Relaxed crystal structures

MoSe3 (P-62m), relaxed in r2SCAN+rVV10:
{"group": "P-62m", "cell": {"a": 6.271, "c": 2.993}, "sites": [["Mo", "1a", 0, 0, 0], ["Se", "3g", 0.3171, 0, 0.5]]}

MoSe3 (P-1), relaxed in r2SCAN+rVV10:
{"group": "P-1", "cell": {"a": 6.283, "b": 6.317, "c": 9.504, "alpha": 81.81, "beta": 82.05, "gamma": 65.06}, "sites": [["Mo", "2i", 0.0208, 0.2139, 0.1629], ["Mo", "2i", 0.4699, 0.7793, 0.1666], ["Se", "2i", 0.0983, 0.8414, 0.3332], ["Se", "2i", 0.1586, 0.421, 0.6821], ["Se", "2i", 0.2416, 0.4827, 0.0297], ["Se", "2i", 0.2565, 0.9955, 0.9504], ["Se", "2i", 0.3317, 0.0907, 0.3418], ["Se", "2i", 0.399, 0.6417, 0.6894]]}

MoSe3 (P-1), no spin, relaxed in r2SCAN+rVV10:
{"group": "P-1", "cell": {"a": 6.297, "b": 6.295, "c": 9.428, "alpha": 81.72, "beta": 82.04, "gamma": 64.79}, "sites": [["Mo", "2i", 0.0225, 0.2126, 0.166], ["Mo", "2i", 0.4617, 0.7755, 0.1698], ["Se", "2i", 0.0926, 0.8388, 0.3336], ["Se", "2i", 0.1624, 0.4184, 0.6822], ["Se", "2i", 0.2454, 0.4848, 0.0286], ["Se", "2i", 0.2568, 1.0015, 0.9509], ["Se", "2i", 0.3352, 0.0917, 0.3418], ["Se", "2i", 0.3998, 0.6465, 0.6861]]}

MoSe3 (Immm), relaxed in r2SCAN+rVV10:
{"group": "Immm", "cell": {"a": 11.085, "b": 7.494, "c": 5.886}, "sites": [["Mo", "4i", 0, 0, 0.2424], ["Se", "8n", 0.1621, 0.1542, 0], ["Se", "4h", 0, 0.2536, 0.5]]}

MoSe3 (P2), relaxed in r2SCAN+rVV10:
{"group": "P2", "cell": {"a": 9.879, "b": 5.712, "c": 11.237, "beta": 84.81}, "sites": [["Mo", "1a", 0, 0, 0], ["Mo", "2e", 0.3333, 0.0021, 0.0013], ["Mo", "2e", 0.1672, 0.5, 0.0008], ["Mo", "1c", 0.5, 0.5009, 0], ["Se", "2e", -0.0155, 0.3341, 0.1478], ["Se", "2e", 0.3185, 0.3357, 0.1495], ["Se", "2e", 0.6514, 0.3338, 0.1481], ["Se", "2e", 0.151, 0.834, 0.1497], ["Se", "2e", 0.4858, 0.8348, 0.1484], ["Se", "2e", 0.8171, 0.8322, 0.1466], ["Se", "1b", 0, 0.3387, 0.5], ["Se", "2e", 0.1495, 0.0784, 0.584], ["Se", "2e", 0.3323, 0.0184, 0.4393], ["Se", "1d", 0.5, 0.2759, 0.5]]}

MoSe3 (P1), relaxed in r2SCAN+rVV10:
{"group": "P1", "cell": {"a": 9.891, "b": 5.769, "c": 28.548, "alpha": 90.26, "beta": 90.82, "gamma": 90.98}, "sites": [["Mo", "1a", 0, 0, 0], ["Mo", "1a", 0.3334, 0, 0], ["Mo", "1a", 0.6667, 0, 0], ["Mo", "1a", 0.1667, 0.5, 0], ["Mo", "1a", 0.5, 0.5, 0], ["Mo", "1a", 0.8333, 0.5, 0], ["Mo", "1a", 0.0095, 0.3391, 0.2289], ["Mo", "1a", 0.3432, 0.3393, 0.229], ["Mo", "1a", 0.6769, 0.3398, 0.2294], ["Mo", "1a", 0.1776, 0.8394, 0.2289], ["Mo", "1a", 0.5103, 0.8405, 0.2292], ["Mo", "1a", 0.8438, 0.839, 0.2292], ["Mo", "1a", -0.0089, 0.3285, 0.7707], ["Mo", "1a", 0.3239, 0.3289, 0.7712], ["Mo", "1a", 0.6575, 0.3285, 0.7708], ["Mo", "1a", 0.1585, 0.8273, 0.7709], ["Mo", "1a", 0.4917, 0.8292, 0.7712], ["Mo", "1a", 0.8244, 0.8286, 0.7706], ["Se", "1a", 0.0018, 0.3341, 0.058], ["Se", "1a", 0.3351, 0.3341, 0.0579], ["Se", "1a", 0.6684, 0.3341, 0.0579], ["Se", "1a", 0.1685, 0.8341, 0.0579], ["Se", "1a", 0.5018, 0.8341, 0.0579], ["Se", "1a", 0.8351, 0.8341, 0.058], ["Se", "1a", -0.0031, 0.3313, 0.942], ["Se", "1a", 0.3303, 0.3313, 0.942], ["Se", "1a", 0.6637, 0.3313, 0.942], ["Se", "1a", 0.1636, 0.8313, 0.942], ["Se", "1a", 0.497, 0.8313, 0.942], ["Se", "1a", 0.8303, 0.8313, 0.942], ["Se", "1a", 0.0085, 0.0046, 0.171], ["Se", "1a", 0.3423, 0.0056, 0.171], ["Se", "1a", 0.6754, 0.0059, 0.1713], ["Se", "1a", 0.1748, 0.505, 0.171], ["Se", "1a", 0.5085, 0.506, 0.1713], ["Se", "1a", 0.841, 0.5054, 0.1711], ["Se", "1a", 0.0146, 0.0077, 0.2866], ["Se", "1a", 0.3468, 0.009, 0.2873], ["Se", "1a", 0.6804, 0.0081, 0.2874], ["Se", "1a", 0.1788, 0.5074, 0.2867], ["Se", "1a", 0.5123, 0.5095, 0.2868], ["Se", "1a", 0.8466, 0.5078, 0.2874], ["Se", "1a", -0.0093, -0.007, 0.7131], ["Se", "1a", 0.3238, -0.0047, 0.7133], ["Se", "1a", 0.6558, -0.0052, 0.7127], ["Se", "1a", 0.1561, 0.4936, 0.7127], ["Se", "1a", 0.488, 0.4955, 0.7135], ["Se", "1a", 0.822, 0.4944, 0.7125], ["Se", "1a", -0.0057, -0.0031, 0.8286], ["Se", "1a", 0.3276, -0.003, 0.8291], ["Se", "1a", 0.6617, -0.0022, 0.8289], ["Se", "1a", 0.16, 0.4968, 0.829], ["Se", "1a", 0.4943, 0.4972, 0.829], ["Se", "1a", 0.8274, 0.4974, 0.8286], ["Se", "1a", 0.0468, 0.1857, 0.4617], ["Se", "1a", 0.3739, 0.8508, 0.4605], ["Se", "1a", 0.7128, 0.5135, 0.4625], ["Se", "1a", 0.2503, 0.2956, 0.4233], ["Se", "1a", 0.5825, 0.9574, 0.4255], ["Se", "1a", 0.9175, 0.6293, 0.426], ["Se", "1a", 0.9, 1.0251, 0.4036], ["Se", "1a", 0.2398, 0.6887, 0.3986], ["Se", "1a", 0.5757, 0.3517, 0.4013], ["Se", "1a", 0.13, 0.6358, 0.5396], ["Se", "1a", 0.4577, 0.2995, 0.5386], ["Se", "1a", 0.7899, 0.9714, 0.5372], ["Se", "1a", 0.2634, 0.7985, 0.6017], ["Se", "1a", 0.6043, 0.46, 0.5968], ["Se", "1a", 0.928, 0.1328, 0.5981], ["Se", "1a", 0.9211, 0.5278, 0.5742], ["Se", "1a", 0.2538, 0.1911, 0.5768], ["Se", "1a", 0.586, 0.8554, 0.5743]]}

MoSe3 (P2), relaxed in r2SCAN+rVV10:
{"group": "P2", "cell": {"a": 9.902, "b": 5.709, "c": 30.624, "beta": 90.79}, "sites": [["Mo", "1a", 0, 0, 0], ["Mo", "2e", 0.3333, 0, 0], ["Mo", "2e", 0.1667, 0.5, 0], ["Mo", "1c", 0.5, 0.5, 0], ["Mo", "2e", 0.0093, 0.3329, 0.2141], ["Mo", "2e", 0.3422, 0.3344, 0.2142], ["Mo", "2e", 0.6754, 0.3321, 0.2137], ["Mo", "2e", 0.1759, 0.8334, 0.2144], ["Mo", "2e", 0.5093, 0.8339, 0.2141], ["Mo", "2e", 0.8423, 0.8332, 0.2141], ["Se", "2e", 0.0023, 0.3334, 0.0542], ["Se", "2e", 0.3356, 0.3334, 0.0542], ["Se", "2e", 0.669, 0.3335, 0.0542], ["Se", "2e", 0.169, 0.8334, 0.0542], ["Se", "2e", 0.5023, 0.8335, 0.0542], ["Se", "2e", 0.8357, 0.8334, 0.0542], ["Se", "2e", 0.0071, -0.0006, 0.16], ["Se", "2e", 0.3399, 0.0005, 0.16], ["Se", "2e", 0.6734, -0.0012, 0.1597], ["Se", "2e", 0.1734, 0.5006, 0.16], ["Se", "2e", 0.5063, 0.5004, 0.1598], ["Se", "2e", 0.8403, 0.4995, 0.1598], ["Se", "2e", 0.0112, -0.0002, 0.2684], ["Se", "2e", 0.3451, 0.0019, 0.2683], ["Se", "2e", 0.6782, -0.0001, 0.2683], ["Se", "2e", 0.1777, 0.4999, 0.2687], ["Se", "2e", 0.5122, 0.4997, 0.2682], ["Se", "2e", 0.8437, 0.4978, 0.2677], ["Se", "2e", 0.0596, 0.9527, 0.4013], ["Se", "2e", 0.2123, 0.6531, 0.424], ["Se", "2e", 0.3793, 0.6685, 0.3703], ["Se", "2e", 0.5474, 0.9286, 0.3949], ["Se", "2e", 0.7171, 0.6606, 0.4192], ["Se", "2e", 0.8901, 0.7235, 0.3682], ["Se", "1b", 0, 0.4289, 0.5], ["Se", "2e", 0.1639, 0.1559, 0.5258], ["Se", "2e", 0.3383, 0.16, 0.4742], ["Se", "1d", 0.5, 0.436, 0.5]]}

MoSe3 (P21), relaxed in r2SCAN+rVV10:
{"group": "P2_1", "cell": {"a": 6.605, "b": 5.729, "c": 51.042, "beta": 91.02}, "sites": [["Mo", "2a", 0.125, -0.0002, 0], ["Mo", "2a", 0.625, -0.0002, 0], ["Mo", "2a", 0.1426, 0.3332, 0.1283], ["Mo", "2a", 0.6426, 0.3332, 0.1283], ["Mo", "2a", 0.3926, 0.8332, 0.1283], ["Mo", "2a", 0.8926, 0.8332, 0.1283], ["Mo", "2a", 0.1608, 0, 0.2566], ["Mo", "2a", 0.6595, -0.0002, 0.2565], ["Mo", "2a", 0.4101, 0.5, 0.2566], ["Mo", "2a", 0.9104, 0.4992, 0.2567], ["Se", "2a", 0.1295, 0.333, 0.0325], ["Se", "2a", 0.6295, 0.333, 0.0325], ["Se", "2a", 0.3795, 0.833, 0.0325], ["Se", "2a", 0.8795, 0.833, 0.0325], ["Se", "2a", 0.1381, -0.0001, 0.0958], ["Se", "2a", 0.6381, 0, 0.0958], ["Se", "2a", 0.3881, 0.5, 0.0958], ["Se", "2a", 0.8881, 0.5, 0.0958], ["Se", "2a", 0.147, 0, 0.1608], ["Se", "2a", 0.647, 0, 0.1608], ["Se", "2a", 0.397, 0.4999, 0.1608], ["Se", "2a", 0.897, 0.5, 0.1608], ["Se", "2a", 0.1557, 0.3331, 0.2242], ["Se", "2a", 0.6558, 0.3334, 0.2242], ["Se", "2a", 0.4055, 0.8328, 0.2241], ["Se", "2a", 0.9059, 0.8327, 0.2242], ["Se", "2a", 0.1652, 0.3327, 0.2892], ["Se", "2a", 0.6642, 0.3324, 0.2891], ["Se", "2a", 0.4149, 0.8329, 0.2892], ["Se", "2a", 0.9142, 0.8341, 0.2888], ["Se", "2a", 0.0804, 1.081, 0.392], ["Se", "2a", 0.8059, 0.3234, 0.3818], ["Se", "2a", 0.8775, 0.5843, 0.3477], ["Se", "2a", 0.1525, 0.8307, 0.3571], ["Se", "2a", 0.6228, 1.0712, 0.4549], ["Se", "2a", 0.3413, 0.3202, 0.4517], ["Se", "2a", 0.3605, 0.572, 0.4155], ["Se", "2a", 0.642, 0.8206, 0.4186], ["Se", "2a", 0.0992, 1.0778, 0.5225], ["Se", "2a", 0.828, 0.3288, 0.5125]]}

MoSe3 (C2), relaxed in r2SCAN+rVV10:
{"group": "C2", "cell": {"a": 5.709, "b": 9.959, "c": 40.26, "beta": 91.57}, "sites": [["Mo", "4c", 0.8494, 0, 0.0813], ["Mo", "4c", 0.8494, 0.3333, 0.0813], ["Mo", "4c", 0.8494, 0.6667, 0.0813], ["Mo", "4c", 0.2131, 0.0004, 0.244], ["Mo", "4c", 0.2148, 0.3337, 0.244], ["Mo", "4c", 0.2138, 0.6661, 0.2439], ["Se", "4c", 0.1752, 0, 0.0402], ["Se", "4c", 0.1752, 0.3333, 0.0402], ["Se", "4c", 0.1752, 0.6667, 0.0402], ["Se", "4c", 0.1912, 0, 0.1225], ["Se", "4c", 0.1912, 0.3333, 0.1225], ["Se", "4c", 0.1912, 0.6667, 0.1225], ["Se", "4c", 0.8723, -0.0001, 0.2027], ["Se", "4c", 0.8722, 0.3335, 0.2029], ["Se", "4c", 0.8718, 0.6667, 0.2028], ["Se", "4c", 0.888, 0.0003, 0.2853], ["Se", "4c", 0.8877, 0.3329, 0.2848], ["Se", "4c", 0.8885, 0.6669, 0.2852], ["Se", "4c", 0.1168, 0.2445, 0.5242], ["Se", "4c", 0.3926, 0.0689, 0.5242], ["Se", "4c", 0.3728, 0.4931, 0.5861], ["Se", "4c", 0.6601, 0.3209, 0.5866], ["Se", "4c", 0.8804, 0.3227, 0.6356], ["Se", "4c", 0.1689, 0.4953, 0.6349]]}

MoSe3 (P1), relaxed in r2SCAN+rVV10:
{"group": "P1", "cell": {"a": 9.994, "b": 6.609, "c": 28.54, "alpha": 89.52, "beta": 93.15, "gamma": 60.05}, "sites": [["Mo", "1a", 0, 0, 0], ["Mo", "1a", 0.3333, 0, 0], ["Mo", "1a", 0.6667, 0, 0], ["Mo", "1a", 0, 0.5, 0], ["Mo", "1a", 0.3333, 0.5, 0], ["Mo", "1a", 0.6667, 0.5, 0], ["Mo", "1a", 0.1629, 0.1193, 0.2297], ["Mo", "1a", 0.4954, 0.1194, 0.2292], ["Mo", "1a", 0.8291, 0.1207, 0.2296], ["Mo", "1a", 0.1618, 0.6204, 0.2296], ["Mo", "1a", 0.4962, 0.619, 0.2295], ["Mo", "1a", 0.8292, 0.6201, 0.2295], ["Mo", "1a", 0.059, 0.2146, 0.7708], ["Mo", "1a", 0.3924, 0.2147, 0.7703], ["Mo", "1a", 0.7259, 0.2139, 0.7704], ["Mo", "1a", 0.0591, 0.7138, 0.7705], ["Mo", "1a", 0.3927, 0.7152, 0.7706], ["Mo", "1a", 0.7255, 0.7144, 0.7704], ["Se", "1a", 0.1245, 0.1542, 0.058], ["Se", "1a", 0.4578, 0.1542, 0.0581], ["Se", "1a", 0.7912, 0.1542, 0.058], ["Se", "1a", 0.1245, 0.6543, 0.058], ["Se", "1a", 0.4579, 0.6542, 0.058], ["Se", "1a", 0.7912, 0.6542, 0.058], ["Se", "1a", 0.0984, 0.1782, 0.9419], ["Se", "1a", 0.4317, 0.1782, 0.942], ["Se", "1a", 0.765, 0.1782, 0.9419], ["Se", "1a", 0.0984, 0.6782, 0.9419], ["Se", "1a", 0.4317, 0.6782, 0.9419], ["Se", "1a", 0.765, 0.6782, 0.9419], ["Se", "1a", 0.0378, -0.0339, 0.1716], ["Se", "1a", 0.3711, -0.0354, 0.1713], ["Se", "1a", 0.7049, -0.034, 0.1714], ["Se", "1a", 0.0382, 0.4652, 0.1715], ["Se", "1a", 0.3706, 0.466, 0.1714], ["Se", "1a", 0.7048, 0.4657, 0.1714], ["Se", "1a", 0.0639, -0.0581, 0.2879], ["Se", "1a", 0.3987, -0.0599, 0.2875], ["Se", "1a", 0.7293, -0.0568, 0.2872], ["Se", "1a", 0.0641, 0.4417, 0.2876], ["Se", "1a", 0.3967, 0.4404, 0.2872], ["Se", "1a", 0.7311, 0.4425, 0.2877], ["Se", "1a", -0.0643, 0.0592, 0.7127], ["Se", "1a", 0.2666, 0.0614, 0.7126], ["Se", "1a", 0.6013, 0.0601, 0.712], ["Se", "1a", -0.0661, 0.5596, 0.7124], ["Se", "1a", 0.2684, 0.5616, 0.7126], ["Se", "1a", 0.6015, 0.5595, 0.7124], ["Se", "1a", -0.0393, 0.0356, 0.8286], ["Se", "1a", 0.2943, 0.037, 0.8286], ["Se", "1a", 0.627, 0.0365, 0.8284], ["Se", "1a", -0.0398, 0.5368, 0.8286], ["Se", "1a", 0.2943, 0.5363, 0.8285], ["Se", "1a", 0.6277, 0.5358, 0.8285], ["Se", "1a", 0.2089, 0.0828, 0.3972], ["Se", "1a", 0.548, 0.4203, 0.3963], ["Se", "1a", 0.8853, 0.7422, 0.4002], ["Se", "1a", 0.3072, 0.2193, 0.4584], ["Se", "1a", 0.6368, 0.5563, 0.4604], ["Se", "1a", 0.979, 0.8799, 0.4626], ["Se", "1a", 0.5538, 0.0813, 0.4268], ["Se", "1a", 0.8884, 0.4084, 0.4317], ["Se", "1a", 0.2241, 0.7417, 0.4299], ["Se", "1a", 0.0026, 0.4653, 0.5419], ["Se", "1a", 0.3297, 0.8095, 0.5415], ["Se", "1a", 0.6649, 0.1363, 0.538], ["Se", "1a", 0.0954, 0.6004, 0.6052], ["Se", "1a", 0.4278, 0.944, 0.6032], ["Se", "1a", 0.7489, 0.2816, 0.6013], ["Se", "1a", 0.3415, 0.4725, 0.5755], ["Se", "1a", 0.6755, 0.8029, 0.5737], ["Se", "1a", 0.0038, 0.1383, 0.5772]]}

MoSe3 (P212121), relaxed in r2SCAN+rVV10:
{"group": "P2_12_12_1", "cell": {"a": 5.718, "b": 6.61, "c": 40.263}, "sites": [["Mo", "4a", 0.0925, 0.2502, 0.0824], ["Mo", "4a", 0.0935, 0.5004, 0.9172], ["Mo", "4a", 0.0939, 0.9998, 0.9172], ["Mo", "4a", 0.0936, 0.75, 0.0826], ["Se", "4a", 0.0719, 1.0001, 0.3761], ["Se", "4a", 0.0728, 0.2501, 0.5415], ["Se", "4a", 0.0734, 0.2502, 0.624], ["Se", "4a", 0.0723, 0.5002, 0.3762], ["Se", "4a", 0.0738, 0.4998, 0.4586], ["Se", "4a", 0.0727, 0.75, 0.5415], ["Se", "4a", 0.0738, 0.0005, 0.4586], ["Se", "4a", 0.0753, 0.7501, 0.6236], ["Se", "4a", 0.0633, 0.0914, 0.798], ["Se", "4a", 0.1314, 0.4498, 0.7941], ["Se", "4a", 0.137, 0.0246, 0.2654], ["Se", "4a", 0.2455, 0.065, 0.7099]]}

MoSe3 (P21), relaxed in r2SCAN+rVV10:
{"group": "P2_1", "cell": {"a": 5.723, "b": 6.604, "c": 39.677, "beta": 89.53}, "sites": [["Mo", "2a", 0.3477, 0, 0.2522], ["Mo", "2a", 0.3478, 0.5005, 0.2523], ["Mo", "2a", 0.8468, 0.2504, 0.2525], ["Mo", "2a", 0.8477, 0.7505, 0.2524], ["Mo", "2a", 0.6714, 0.0003, 0.4175], ["Mo", "2a", 0.6714, 0.5002, 0.4175], ["Mo", "2a", 0.1714, 0.2502, 0.4175], ["Mo", "2a", 0.1714, 0.7502, 0.4175], ["Se", "2a", 0.6841, 0.0006, 0.2104], ["Se", "2a", 0.6842, 0.5006, 0.2106], ["Se", "2a", 0.1812, 0.2506, 0.2108], ["Se", "2a", 0.1831, 0.7498, 0.2104], ["Se", "2a", 0.6778, 0.0001, 0.2941], ["Se", "2a", 0.6782, 0.5008, 0.2942], ["Se", "2a", 0.1788, 0.2501, 0.2941], ["Se", "2a", 0.1788, 0.7505, 0.2941], ["Se", "2a", 0.3405, 0.0002, 0.3757], ["Se", "2a", 0.3405, 0.5003, 0.3757], ["Se", "2a", 0.8405, 0.2502, 0.3757], ["Se", "2a", 0.8405, 0.7503, 0.3757], ["Se", "2a", 0.3357, 0.0003, 0.4593], ["Se", "2a", 0.3357, 0.5002, 0.4593], ["Se", "2a", 0.8357, 0.2503, 0.4593], ["Se", "2a", 0.8357, 0.7502, 0.4593], ["Se", "2a", 0.3026, 0.0604, 0.13], ["Se", "2a", 0.4159, 0.4118, 0.1273], ["Se", "2a", 0.6351, 0.9216, 0.1077], ["Se", "2a", 0.6143, -0.0092, 0.0482], ["Se", "2a", 0.2541, 0.5421, 0.0352], ["Se", "2a", 0.2415, 0.9056, 0.0326], ["Se", "2a", 0.9311, 0.4634, 0.0672], ["Se", "2a", 1.0506, 0.5512, 0.1235]]}
